Relaxed structures from a DFT study of an adlayer of C2H5 on W(110)

They can include metastable forms and reference structures, such as a clean host or a free molecule. Learned potentials proposed many of the starting structures, and made any amorphous part.

A slab (C2H5W64), relaxed in rev-vdW-DF2 with the first 32 atoms held:
71
Lattice="10.9878 0 0 -3.6626 10.3594 0 0 0 25" pbc="T T F"
W 0 0 6
W 2.747 0 6
W 5.494 0 6
W 8.241 0 6
W -0.916 2.59 6
W 1.831 2.59 6
W 4.578 2.59 6
W 7.325 2.59 6
W -1.831 5.18 6
W 0.916 5.18 6
W 3.663 5.18 6
W 6.41 5.18 6
W -2.747 7.769 6
W 0 7.769 6
W 2.747 7.769 6
W 5.494 7.769 6
W 0.916 1.295 8.243
W 3.663 1.295 8.243
W 6.41 1.295 8.243
W 9.156 1.295 8.243
W 0 3.885 8.243
W 2.747 3.885 8.243
W 5.494 3.885 8.243
W 8.241 3.885 8.243
W -0.916 6.475 8.243
W 1.831 6.475 8.243
W 4.578 6.475 8.243
W 7.325 6.475 8.243
W -1.831 9.064 8.243
W 0.916 9.064 8.243
W 3.663 9.064 8.243
W 6.41 9.064 8.243
W 2.752 0.001 10.488
W 5.494 0.011 10.481
W 10.986 0.001 10.489
W -0.914 2.591 10.492
W 1.833 2.59 10.487
W 4.579 2.591 10.486
W 7.326 2.589 10.494
W 0.909 5.188 10.495
W 3.655 5.185 10.488
W 6.409 5.179 10.486
W 9.146 5.176 10.481
W 0.007 7.764 10.491
W 2.737 7.773 10.495
W 5.494 7.768 10.487
W 8.241 7.765 10.488
W 4.578 10.357 10.492
W -0.003 3.87 12.647
W 2.742 3.863 12.634
W 4.596 6.487 12.634
W -1.882 9.101 12.644
W 3.676 9.072 12.647
W 0.908 1.3 12.664
W 3.658 1.272 12.661
W 6.398 1.29 12.655
W 9.151 1.299 12.662
W 5.489 3.888 12.651
W 8.242 3.897 12.655
W -0.921 6.493 12.683
W 1.834 6.473 12.738
W 7.345 6.487 12.661
W 0.896 9.064 12.683
W 6.402 9.07 12.664
C 0.601 7.345 14.425
H 2.446 6.04 14.668
H -0.445 6.999 14.72
H 0.578 8.446 14.72
C 1.637 6.612 15.269
H 1.184 5.82 15.88
H 2.233 7.302 15.881

A slab (C2H5W64), relaxed in rev-vdW-DF2 with the first 32 atoms held:
71
Lattice="10.9878 0 0 -3.6626 10.3594 0 0 0 25" pbc="T T F"
W 0 0 6
W 2.747 0 6
W 5.494 0 6
W 8.241 0 6
W -0.916 2.59 6
W 1.831 2.59 6
W 4.578 2.59 6
W 7.325 2.59 6
W -1.831 5.18 6
W 0.916 5.18 6
W 3.663 5.18 6
W 6.41 5.18 6
W -2.747 7.769 6
W 0 7.769 6
W 2.747 7.769 6
W 5.494 7.769 6
W 0.916 1.295 8.243
W 3.663 1.295 8.243
W 6.41 1.295 8.243
W 9.156 1.295 8.243
W 0 3.885 8.243
W 2.747 3.885 8.243
W 5.494 3.885 8.243
W 8.241 3.885 8.243
W -0.916 6.475 8.243
W 1.831 6.475 8.243
W 4.578 6.475 8.243
W 7.325 6.475 8.243
W -1.831 9.064 8.243
W 0.916 9.064 8.243
W 3.663 9.064 8.243
W 6.41 9.064 8.243
W 0.003 0 10.49
W 2.749 -0.001 10.49
W 5.494 0.001 10.484
W 1.829 2.587 10.496
W 4.579 2.589 10.491
W 7.323 2.589 10.486
W 10.071 2.59 10.49
W -1.826 5.179 10.483
W 0.918 5.181 10.493
W 3.666 5.17 10.482
W 6.408 5.177 10.491
W 0.002 7.772 10.484
W 2.751 7.766 10.492
W 5.494 7.773 10.492
W 8.236 7.776 10.493
W 4.588 10.355 10.496
W 7.372 6.432 12.637
W 1.826 6.477 12.642
W -1.822 9.058 12.641
W 0.914 1.289 12.654
W 3.665 1.295 12.655
W 6.41 1.305 12.661
W 9.156 1.314 12.653
W 0.004 3.879 12.662
W 2.753 3.89 12.659
W 5.501 3.897 12.664
W 8.247 3.879 12.661
W -0.913 6.475 12.66
W 4.615 6.468 12.686
W 0.926 9.063 12.66
W 3.622 9.107 12.662
W 6.394 9.051 12.753
C 4.86 8.206 14.381
H 4.661 7.115 14.68
H 3.916 8.737 14.742
H 7.003 9.023 14.681
C 6.029 8.707 15.232
H 5.754 9.594 15.818
H 6.419 7.913 15.886

A slab (C2H5W64), relaxed in rev-vdW-DF2 with the first 32 atoms held:
71
Lattice="10.9878 0 0 -3.6626 10.3594 0 0 0 25" pbc="T T F"
W 0 0 6
W 2.747 0 6
W 5.494 0 6
W 8.241 0 6
W -0.916 2.59 6
W 1.831 2.59 6
W 4.578 2.59 6
W 7.325 2.59 6
W -1.831 5.18 6
W 0.916 5.18 6
W 3.663 5.18 6
W 6.41 5.18 6
W -2.747 7.769 6
W 0 7.769 6
W 2.747 7.769 6
W 5.494 7.769 6
W 0.916 1.295 8.243
W 3.663 1.295 8.243
W 6.41 1.295 8.243
W 9.156 1.295 8.243
W 0 3.885 8.243
W 2.747 3.885 8.243
W 5.494 3.885 8.243
W 8.241 3.885 8.243
W -0.916 6.475 8.243
W 1.831 6.475 8.243
W 4.578 6.475 8.243
W 7.325 6.475 8.243
W -1.831 9.064 8.243
W 0.916 9.064 8.243
W 3.663 9.064 8.243
W 6.41 9.064 8.243
W 2.746 0 10.491
W 5.493 0 10.493
W 1.832 2.59 10.487
W 4.578 2.591 10.491
W 7.325 2.58 10.481
W 10.066 2.588 10.49
W 0.915 5.186 10.49
W 3.664 5.181 10.485
W 6.415 5.176 10.495
W 9.154 5.181 10.49
W -2.742 7.765 10.495
W 0.009 7.773 10.482
W 2.748 7.769 10.49
W 5.497 7.768 10.486
W 4.579 10.358 10.49
W 7.324 10.358 10.485
W 0.048 3.85 12.645
W 5.484 3.886 12.649
W 4.583 6.466 12.646
W -1.836 9.073 12.649
W 6.419 9.063 12.646
W 0.919 1.288 12.66
W 3.668 1.291 12.657
W 6.419 1.299 12.655
W 9.161 1.315 12.658
W 2.754 3.883 12.66
W 8.259 3.893 12.691
W -0.918 6.455 12.692
W 1.814 6.463 12.658
W 7.324 6.475 12.695
W 0.915 9.054 12.655
W 3.666 9.062 12.652
C 8.508 5.636 14.444
H 8.585 4.505 14.657
H -1.389 5.944 14.658
H 6.672 5.833 15.627
C 7.709 6.197 15.644
H 7.69 7.296 15.621
H 8.169 5.881 16.595

A slab (C2H5W64), relaxed in rev-vdW-DF2 with the first 32 atoms held:
71
Lattice="10.9878 0 0 -3.6626 10.3594 0 0 0 25" pbc="T T F"
W 0 0 6
W 2.747 0 6
W 5.494 0 6
W 8.241 0 6
W -0.916 2.59 6
W 1.831 2.59 6
W 4.578 2.59 6
W 7.325 2.59 6
W -1.831 5.18 6
W 0.916 5.18 6
W 3.663 5.18 6
W 6.41 5.18 6
W -2.747 7.769 6
W 0 7.769 6
W 2.747 7.769 6
W 5.494 7.769 6
W 0.916 1.295 8.243
W 3.663 1.295 8.243
W 6.41 1.295 8.243
W 9.156 1.295 8.243
W 0 3.885 8.243
W 2.747 3.885 8.243
W 5.494 3.885 8.243
W 8.241 3.885 8.243
W -0.916 6.475 8.243
W 1.831 6.475 8.243
W 4.578 6.475 8.243
W 7.325 6.475 8.243
W -1.831 9.064 8.243
W 0.916 9.064 8.243
W 3.663 9.064 8.243
W 6.41 9.064 8.243
W -0.001 -0.001 10.486
W 5.487 0.008 10.495
W 8.234 0.005 10.487
W -0.915 2.588 10.487
W 1.832 2.585 10.488
W 4.586 2.584 10.491
W 7.316 2.593 10.495
W 0.914 5.181 10.489
W 3.667 5.181 10.488
W 6.409 5.191 10.481
W 9.156 5.177 10.492
W -2.746 7.769 10.494
W 0.002 7.771 10.491
W 2.748 7.77 10.486
W 5.494 7.77 10.486
W -0.926 10.356 10.481
W 9.176 1.308 12.633
W 2.696 3.921 12.644
W 8.254 3.893 12.647
W 0.913 9.05 12.647
W 3.658 9.043 12.634
W 0.936 1.308 12.661
W 3.657 1.313 12.684
W 6.412 1.293 12.737
W -0.007 3.891 12.664
W 5.475 3.885 12.682
W -0.921 6.479 12.662
W 1.824 6.48 12.664
W 4.573 6.452 12.661
W 7.314 6.47 12.655
W -1.83 9.078 12.655
W 6.405 9.068 12.65
C 5.181 2.164 14.427
H 7.03 0.865 14.661
H 4.137 1.819 14.724
H 5.16 3.264 14.722
C 6.221 1.433 15.267
H 5.773 0.637 15.877
H 6.819 2.121 15.879

A slab (C2H5W64), relaxed in rev-vdW-DF2 with the first 32 atoms held:
71
Lattice="10.9878 0 0 -3.6626 10.3594 0 0 0 25" pbc="T T F"
W 0 0 6
W 2.747 0 6
W 5.494 0 6
W 8.241 0 6
W -0.916 2.59 6
W 1.831 2.59 6
W 4.578 2.59 6
W 7.325 2.59 6
W -1.831 5.18 6
W 0.916 5.18 6
W 3.663 5.18 6
W 6.41 5.18 6
W -2.747 7.769 6
W 0 7.769 6
W 2.747 7.769 6
W 5.494 7.769 6
W 0.916 1.295 8.243
W 3.663 1.295 8.243
W 6.41 1.295 8.243
W 9.156 1.295 8.243
W 0 3.885 8.243
W 2.747 3.885 8.243
W 5.494 3.885 8.243
W 8.241 3.885 8.243
W -0.916 6.475 8.243
W 1.831 6.475 8.243
W 4.578 6.475 8.243
W 7.325 6.475 8.243
W -1.831 9.064 8.243
W 0.916 9.064 8.243
W 3.663 9.064 8.243
W 6.41 9.064 8.243
W 0.003 0 10.49
W 2.749 0 10.49
W 5.494 0.001 10.484
W 1.829 2.587 10.496
W 4.579 2.589 10.491
W 7.323 2.589 10.486
W 10.071 2.59 10.49
W -1.826 5.179 10.483
W 0.918 5.181 10.493
W 3.666 5.17 10.482
W 6.408 5.178 10.491
W 0.002 7.772 10.484
W 2.751 7.766 10.492
W 5.494 7.773 10.492
W 8.236 7.776 10.493
W 4.588 10.355 10.496
W 7.372 6.432 12.637
W 1.826 6.477 12.642
W -1.822 9.058 12.641
W 0.914 1.289 12.654
W 3.665 1.296 12.655
W 6.41 1.305 12.661
W 9.156 1.314 12.654
W 0.004 3.879 12.661
W 2.753 3.89 12.658
W 5.501 3.897 12.664
W 8.247 3.879 12.661
W -0.913 6.475 12.66
W 4.615 6.468 12.686
W 0.927 9.063 12.66
W 3.623 9.107 12.662
W 6.393 9.051 12.754
C 4.859 8.204 14.383
H 4.657 7.113 14.678
H 3.918 8.736 14.747
H 7.003 9.019 14.681
C 6.031 8.699 15.233
H 5.757 9.582 15.825
H 6.423 7.902 15.88

A slab (C6H15W64), relaxed in rev-vdW-DF2 with the first 32 atoms held:
85
Lattice="10.9878 0 0 -3.6626 10.3594 0 0 0 25" pbc="T T F"
W 0 0 6
W 2.747 0 6
W 5.494 0 6
W 8.241 0 6
W -0.916 2.59 6
W 1.831 2.59 6
W 4.578 2.59 6
W 7.325 2.59 6
W -1.831 5.18 6
W 0.916 5.18 6
W 3.663 5.18 6
W 6.41 5.18 6
W -2.747 7.769 6
W 0 7.769 6
W 2.747 7.769 6
W 5.494 7.769 6
W 0.916 1.295 8.243
W 3.663 1.295 8.243
W 6.41 1.295 8.243
W 9.156 1.295 8.243
W 0 3.885 8.243
W 2.747 3.885 8.243
W 5.494 3.885 8.243
W 8.241 3.885 8.243
W -0.916 6.475 8.243
W 1.831 6.475 8.243
W 4.578 6.475 8.243
W 7.325 6.475 8.243
W -1.831 9.064 8.243
W 0.916 9.064 8.243
W 3.663 9.064 8.243
W 6.41 9.064 8.243
W 2.747 0.003 10.488
W 5.496 0.007 10.47
W 8.248 -0.001 10.502
W -0.912 2.583 10.502
W 1.826 2.588 10.496
W 4.58 2.594 10.491
W 7.324 2.591 10.488
W 0.917 5.183 10.504
W 3.666 5.178 10.478
W 6.406 5.177 10.491
W 9.151 5.175 10.47
W 0.009 7.763 10.482
W 2.745 7.767 10.504
W 5.494 7.775 10.496
W 8.238 7.768 10.488
W -3.66 10.358 10.487
W 3.715 1.239 12.635
W 7.395 6.444 12.635
W -1.867 9.089 12.607
W 0.902 1.31 12.742
W 6.408 1.297 12.667
W 9.127 1.315 12.665
W 2.766 3.84 12.671
W -0.05 3.888 12.659
W 5.489 3.888 12.666
W 8.238 3.886 12.667
W -0.913 6.485 12.688
W 1.835 6.472 12.707
W 4.626 6.472 12.67
W 0.907 9.059 12.688
W 3.643 9.111 12.659
W 6.391 9.072 12.741
C 1.223 3.038 14.382
C 0.59 7.352 14.403
C 4.868 8.194 14.381
H 1.194 0.758 14.689
H 2.207 3.563 14.664
H 2.433 6.051 14.665
H -0.457 7.005 14.705
H 4.7 7.091 14.664
H 0.57 8.455 14.705
H 3.921 8.713 14.75
H 7.009 8.977 14.69
H 0.418 3.759 14.751
C 1.13 1.774 15.241
C 6.029 8.702 15.242
C 1.622 6.621 15.257
H 0.19 1.742 15.81
H 5.748 9.6 15.809
H 1.997 1.688 15.913
H 1.162 5.836 15.875
H 2.206 7.314 15.881
H 6.398 7.913 15.916

A slab (C6H15W64), relaxed in rev-vdW-DF2 with the first 32 atoms held:
85
Lattice="10.9878 0 0 -3.6626 10.3594 0 0 0 25" pbc="T T F"
W 0 0 6
W 2.747 0 6
W 5.494 0 6
W 8.241 0 6
W -0.916 2.59 6
W 1.831 2.59 6
W 4.578 2.59 6
W 7.325 2.59 6
W -1.831 5.18 6
W 0.916 5.18 6
W 3.663 5.18 6
W 6.41 5.18 6
W -2.747 7.769 6
W 0 7.769 6
W 2.747 7.769 6
W 5.494 7.769 6
W 0.916 1.295 8.243
W 3.663 1.295 8.243
W 6.41 1.295 8.243
W 9.156 1.295 8.243
W 0 3.885 8.243
W 2.747 3.885 8.243
W 5.494 3.885 8.243
W 8.241 3.885 8.243
W -0.916 6.475 8.243
W 1.831 6.475 8.243
W 4.578 6.475 8.243
W 7.325 6.475 8.243
W -1.831 9.064 8.243
W 0.916 9.064 8.243
W 3.663 9.064 8.243
W 6.41 9.064 8.243
W 2.745 0.008 10.5
W 5.488 0.016 10.486
W 1.837 2.584 10.485
W 4.558 2.592 10.486
W 7.316 2.595 10.5
W 10.067 2.591 10.486
W 0.915 5.186 10.493
W 3.655 5.19 10.48
W 6.415 5.173 10.491
W 9.134 5.183 10.486
W -2.746 7.776 10.483
W 0.005 7.764 10.488
W 2.734 7.774 10.493
W 5.498 7.77 10.49
W 4.577 10.357 10.487
W 7.313 10.358 10.481
W 6.411 1.291 12.629
W 9.168 1.291 12.64
W -0.037 3.914 12.612
W 4.539 6.52 12.617
W -1.897 9.072 12.633
W 0.9 1.32 12.681
W 3.661 1.283 12.731
W 2.738 3.874 12.662
W 5.494 3.92 12.671
W 8.231 3.893 12.732
W -0.913 6.499 12.677
W 1.822 6.463 12.741
W 7.323 6.492 12.694
W 0.887 9.043 12.665
W 3.663 9.083 12.651
W 6.394 9.057 12.668
C 2.429 2.168 14.421
C 6.997 4.759 14.427
C 0.598 7.354 14.43
H 4.267 0.88 14.71
H 1.38 1.836 14.715
H 2.413 3.278 14.691
H 8.809 3.428 14.7
H 5.944 4.41 14.702
H 6.968 5.858 14.727
H 2.421 6.051 14.728
H -0.452 7.01 14.717
H 0.573 8.463 14.7
C 3.453 1.448 15.294
C 8.014 4.017 15.291
C 1.624 6.643 15.31
H 2.987 0.668 15.911
H 4.032 2.151 15.91
H 7.54 3.241 15.909
H 8.61 4.707 15.905
H 1.157 5.879 15.949
H 2.215 7.353 15.904

A slab (C6H15W64), relaxed in rev-vdW-DF2 with the first 32 atoms held:
85
Lattice="10.9878 0 0 -3.6626 10.3594 0 0 0 25" pbc="T T F"
W 0 0 6
W 2.747 0 6
W 5.494 0 6
W 8.241 0 6
W -0.916 2.59 6
W 1.831 2.59 6
W 4.578 2.59 6
W 7.325 2.59 6
W -1.831 5.18 6
W 0.916 5.18 6
W 3.663 5.18 6
W 6.41 5.18 6
W -2.747 7.769 6
W 0 7.769 6
W 2.747 7.769 6
W 5.494 7.769 6
W 0.916 1.295 8.243
W 3.663 1.295 8.243
W 6.41 1.295 8.243
W 9.156 1.295 8.243
W 0 3.885 8.243
W 2.747 3.885 8.243
W 5.494 3.885 8.243
W 8.241 3.885 8.243
W -0.916 6.475 8.243
W 1.831 6.475 8.243
W 4.578 6.475 8.243
W 7.325 6.475 8.243
W -1.831 9.064 8.243
W 0.916 9.064 8.243
W 3.663 9.064 8.243
W 6.41 9.064 8.243
W 5.494 0.013 10.482
W 10.985 0 10.486
W 1.831 2.593 10.492
W 4.578 2.592 10.485
W 7.333 2.584 10.496
W 10.066 2.594 10.494
W 0.919 5.186 10.495
W 3.657 5.178 10.482
W 6.413 5.173 10.486
W 9.159 5.169 10.482
W 0.008 7.766 10.488
W 2.742 7.768 10.507
W 5.493 7.774 10.487
W 8.236 7.769 10.482
W 4.587 10.347 10.492
W -0.906 10.357 10.488
W 0.951 1.265 12.643
W 2.733 3.855 12.646
W 5.48 3.889 12.632
W 7.393 6.472 12.614
W -1.871 9.087 12.627
W 3.662 1.266 12.667
W 6.385 1.293 12.652
W 9.166 1.319 12.685
W 0.009 3.842 12.673
W 8.247 3.89 12.734
W -0.918 6.51 12.671
W 1.829 6.461 12.718
W 4.631 6.48 12.667
W 0.91 9.06 12.697
W 3.636 9.113 12.655
W 6.384 9.08 12.751
C 9.464 3.022 14.434
C 0.587 7.331 14.413
C 4.883 8.198 14.373
H 9.49 1.914 14.713
H -0.477 3.366 14.726
H 7.617 4.309 14.695
H 2.444 6.057 14.691
H -0.46 6.973 14.702
H 4.708 7.094 14.651
H 0.547 8.432 14.712
H 3.932 8.72 14.736
H 7.007 9.027 14.698
C 6.042 8.693 15.243
C 8.426 3.74 15.29
C 1.622 6.614 15.276
H 5.753 9.563 15.85
H 7.839 3.037 15.897
H 8.877 4.526 15.913
H 1.172 5.815 15.882
H 2.182 7.318 15.909
H 6.433 7.887 15.884

A slab (C6H15W64), relaxed in rev-vdW-DF2 with the first 32 atoms held:
85
Lattice="10.9878 0 0 -3.6626 10.3594 0 0 0 25" pbc="T T F"
W 0 0 6
W 2.747 0 6
W 5.494 0 6
W 8.241 0 6
W -0.916 2.59 6
W 1.831 2.59 6
W 4.578 2.59 6
W 7.325 2.59 6
W -1.831 5.18 6
W 0.916 5.18 6
W 3.663 5.18 6
W 6.41 5.18 6
W -2.747 7.769 6
W 0 7.769 6
W 2.747 7.769 6
W 5.494 7.769 6
W 0.916 1.295 8.243
W 3.663 1.295 8.243
W 6.41 1.295 8.243
W 9.156 1.295 8.243
W 0 3.885 8.243
W 2.747 3.885 8.243
W 5.494 3.885 8.243
W 8.241 3.885 8.243
W -0.916 6.475 8.243
W 1.831 6.475 8.243
W 4.578 6.475 8.243
W 7.325 6.475 8.243
W -1.831 9.064 8.243
W 0.916 9.064 8.243
W 3.663 9.064 8.243
W 6.41 9.064 8.243
W 2.748 0.003 10.489
W 5.495 0.017 10.473
W -0.909 2.587 10.495
W 1.839 2.58 10.501
W 4.589 2.592 10.481
W 7.325 2.589 10.489
W 0.91 5.187 10.498
W 3.656 5.174 10.486
W 6.406 5.176 10.494
W 9.152 5.176 10.475
W 0.002 7.769 10.485
W 2.744 7.765 10.499
W 5.495 7.773 10.491
W 8.235 7.761 10.482
W -3.651 10.357 10.497
W 4.587 10.357 10.496
W 9.132 1.309 12.644
W 0.007 3.886 12.633
W 2.752 3.882 12.632
W 7.399 6.451 12.637
W 0.895 1.302 12.732
W 3.667 1.25 12.679
W 6.379 1.288 12.661
W 5.501 3.89 12.66
W 8.252 3.886 12.658
W -0.915 6.516 12.684
W 1.841 6.461 12.723
W 4.629 6.468 12.672
W 0.961 9.025 12.676
W 6.378 9.047 12.731
W -1.86 9.095 12.654
W 3.639 9.108 12.658
C 2.15 0.441 14.422
C 0.602 7.323 14.424
C 4.865 8.192 14.376
H 3.207 0.763 14.708
H 0.297 1.706 14.727
H 2.455 6.052 14.703
H -0.445 6.988 14.723
H 4.697 7.088 14.657
H 0.599 8.431 14.702
H 3.913 8.71 14.739
H 6.997 8.972 14.691
H -1.51 9.693 14.702
C 6.02 8.7 15.244
C 1.149 1.19 15.302
C 1.632 6.601 15.29
H 5.732 9.6 15.806
H 1.632 2.008 15.851
H 1.173 5.801 15.887
H 2.191 7.301 15.931
H 6.383 7.914 15.924
H 0.617 0.519 15.992

A slab (C8H20W64), relaxed in rev-vdW-DF2 with the first 32 atoms held:
92
Lattice="10.9878 0 0 -3.6626 10.3594 0 0 0 25" pbc="T T F"
W 0 0 6
W 2.747 0 6
W 5.494 0 6
W 8.241 0 6
W -0.916 2.59 6
W 1.831 2.59 6
W 4.578 2.59 6
W 7.325 2.59 6
W -1.831 5.18 6
W 0.916 5.18 6
W 3.663 5.18 6
W 6.41 5.18 6
W -2.747 7.769 6
W 0 7.769 6
W 2.747 7.769 6
W 5.494 7.769 6
W 0.916 1.295 8.243
W 3.663 1.295 8.243
W 6.41 1.295 8.243
W 9.156 1.295 8.243
W 0 3.885 8.243
W 2.747 3.885 8.243
W 5.494 3.885 8.243
W 8.241 3.885 8.243
W -0.916 6.475 8.243
W 1.831 6.475 8.243
W 4.578 6.475 8.243
W 7.325 6.475 8.243
W -1.831 9.064 8.243
W 0.916 9.064 8.243
W 3.663 9.064 8.243
W 6.41 9.064 8.243
W 2.748 0.005 10.491
W -0.911 2.588 10.496
W 1.827 2.587 10.492
W 4.588 2.592 10.501
W 7.319 2.594 10.486
W -1.827 5.176 10.467
W 0.918 5.183 10.502
W 3.672 5.173 10.479
W 6.411 5.17 10.501
W 0.009 7.763 10.483
W 2.745 7.766 10.502
W 5.495 7.775 10.492
W 8.236 7.767 10.491
W -3.657 10.356 10.488
W 1.836 10.356 10.467
W 4.581 10.356 10.496
W 3.697 1.236 12.631
W 9.181 1.278 12.641
W 2.752 3.831 12.649
W 4.63 6.488 12.65
W 7.392 6.462 12.631
W -1.858 9.083 12.611
W 0.911 1.31 12.747
W 6.429 1.304 12.688
W -0.059 3.875 12.659
W 5.49 3.887 12.734
W 8.239 3.863 12.688
W -0.913 6.481 12.681
W 1.832 6.474 12.702
W 0.911 9.059 12.681
W 3.652 9.124 12.659
W 6.394 9.064 12.748
C 1.224 3.044 14.386
C 6.722 3.016 14.438
C 0.6 7.345 14.406
C 4.863 8.191 14.386
H 2.214 3.578 14.642
H 4.691 7.08 14.642
H 1.226 0.767 14.706
H 6.763 1.906 14.708
H 7.783 3.349 14.707
H 2.431 6.052 14.694
H -0.45 7 14.698
H 0.576 8.45 14.698
H 7.011 8.948 14.705
H 0.428 3.763 14.767
H 4.921 4.291 14.836
H 3.92 8.702 14.767
C 1.159 1.782 15.253
C 1.623 6.622 15.28
C 6.032 8.673 15.253
C 5.734 3.715 15.379
H 0.228 1.742 15.836
H 5.759 9.564 15.836
H 2.035 1.71 15.918
H 1.154 5.845 15.904
H 2.198 7.323 15.905
H 6.392 7.871 15.917
H 5.191 2.989 16.002
H 6.239 4.469 16.003

A slab (C8H20W64), relaxed in rev-vdW-DF2 with the first 32 atoms held:
92
Lattice="10.9878 0 0 -3.6626 10.3594 0 0 0 25" pbc="T T F"
W 0 0 6
W 2.747 0 6
W 5.494 0 6
W 8.241 0 6
W -0.916 2.59 6
W 1.831 2.59 6
W 4.578 2.59 6
W 7.325 2.59 6
W -1.831 5.18 6
W 0.916 5.18 6
W 3.663 5.18 6
W 6.41 5.18 6
W -2.747 7.769 6
W 0 7.769 6
W 2.747 7.769 6
W 5.494 7.769 6
W 0.916 1.295 8.243
W 3.663 1.295 8.243
W 6.41 1.295 8.243
W 9.156 1.295 8.243
W 0 3.885 8.243
W 2.747 3.885 8.243
W 5.494 3.885 8.243
W 8.241 3.885 8.243
W -0.916 6.475 8.243
W 1.831 6.475 8.243
W 4.578 6.475 8.243
W 7.325 6.475 8.243
W -1.831 9.064 8.243
W 0.916 9.064 8.243
W 3.663 9.064 8.243
W 6.41 9.064 8.243
W 2.746 0 10.481
W 5.485 0.012 10.479
W 10.976 0.01 10.5
W -0.905 2.588 10.488
W 1.825 2.588 10.502
W 4.574 2.598 10.49
W 7.322 2.592 10.488
W 0.911 5.201 10.487
W 3.657 5.184 10.493
W 6.404 5.184 10.489
W 9.154 5.177 10.478
W 0.006 7.763 10.487
W 2.736 7.771 10.502
W 5.497 7.773 10.492
W 8.234 7.771 10.498
W 4.583 10.352 10.486
W 6.464 1.272 12.64
W 2.709 3.92 12.635
W 8.196 3.928 12.623
W -1.864 9.09 12.618
W 3.634 9.108 12.634
W 0.907 1.292 12.718
W 3.699 1.285 12.671
W 9.142 1.322 12.674
W -0.016 3.872 12.677
W 5.471 3.876 12.716
W -0.912 6.475 12.694
W 1.833 6.491 12.738
W 4.564 6.546 12.669
W 7.376 6.467 12.664
W 6.4 9.024 12.744
W 0.89 9.077 12.689
C -0.338 2.179 14.412
C 3.95 3.023 14.355
C 6.113 7.294 14.402
C 0.591 7.369 14.434
H 1.521 0.92 14.72
H 9.604 1.839 14.717
H 3.792 1.923 14.655
H -0.368 3.292 14.683
H 2.983 3.532 14.701
H 6.043 3.93 14.693
H 5.127 6.748 14.653
H -0.469 7.032 14.705
H 0.546 8.476 14.71
H 6.045 9.572 14.686
H 2.403 6.093 14.808
H 6.909 6.585 14.794
C 5.09 3.559 15.232
C 6.158 8.567 15.249
C 0.71 1.497 15.294
C 1.587 6.666 15.36
H 4.761 4.419 15.834
H 7.095 8.639 15.819
H 1.274 2.23 15.889
H 5.5 2.77 15.88
H 5.289 8.629 15.925
H 0.268 0.734 15.95
H 1.093 5.904 15.982
H 2.138 7.388 15.982

A slab (C8H20W64), relaxed in rev-vdW-DF2 with the first 32 atoms held:
92
Lattice="10.9878 0 0 -3.6626 10.3594 0 0 0 25" pbc="T T F"
W 0 0 6
W 2.747 0 6
W 5.494 0 6
W 8.241 0 6
W -0.916 2.59 6
W 1.831 2.59 6
W 4.578 2.59 6
W 7.325 2.59 6
W -1.831 5.18 6
W 0.916 5.18 6
W 3.663 5.18 6
W 6.41 5.18 6
W -2.747 7.769 6
W 0 7.769 6
W 2.747 7.769 6
W 5.494 7.769 6
W 0.916 1.295 8.243
W 3.663 1.295 8.243
W 6.41 1.295 8.243
W 9.156 1.295 8.243
W 0 3.885 8.243
W 2.747 3.885 8.243
W 5.494 3.885 8.243
W 8.241 3.885 8.243
W -0.916 6.475 8.243
W 1.831 6.475 8.243
W 4.578 6.475 8.243
W 7.325 6.475 8.243
W -1.831 9.064 8.243
W 0.916 9.064 8.243
W 3.663 9.064 8.243
W 6.41 9.064 8.243
W 0 0 10.487
W 2.747 0.005 10.491
W 5.494 0 10.468
W -0.911 2.59 10.497
W 1.825 2.588 10.492
W 4.585 2.593 10.503
W 7.32 2.599 10.484
W -1.831 5.18 10.468
W 0.917 5.184 10.502
W 3.663 5.18 10.479
W 6.408 5.175 10.502
W 0.006 7.76 10.484
W 2.74 7.766 10.503
W 5.5 7.771 10.492
W 8.236 7.769 10.497
W 4.578 10.355 10.491
W 3.686 1.239 12.634
W 9.163 1.263 12.624
W 2.748 3.837 12.65
W -1.838 9.097 12.624
W 3.639 9.12 12.634
W 0.908 1.308 12.745
W 6.426 1.299 12.687
W -0.067 3.885 12.66
W 5.486 3.875 12.717
W 8.23 3.877 12.688
W -0.905 6.482 12.688
W 1.839 6.484 12.717
W 4.577 6.522 12.65
W 7.392 6.474 12.66
W 0.899 9.06 12.688
W 6.417 9.052 12.745
C 1.218 3.034 14.378
C 6.715 3.01 14.428
C 0.611 7.349 14.428
C 6.108 7.326 14.378
H 2.202 3.572 14.641
H 5.123 6.79 14.642
H 1.187 0.755 14.696
H 6.742 1.904 14.712
H 7.774 3.341 14.704
H -0.449 7.018 14.704
H 0.584 8.455 14.712
H 6.143 9.606 14.697
H 0.414 3.751 14.752
H 4.927 4.327 14.784
H 2.399 6.034 14.787
H 6.911 6.608 14.751
C 1.151 1.774 15.245
C 6.176 8.586 15.246
C 5.72 3.73 15.344
C 1.605 6.63 15.345
H 0.229 1.745 15.844
H 7.098 8.613 15.845
H 2.037 1.686 15.893
H 5.139 3.017 15.948
H 5.29 8.675 15.894
H 6.222 4.468 15.987
H 1.101 5.89 15.987
H 2.184 7.342 15.952
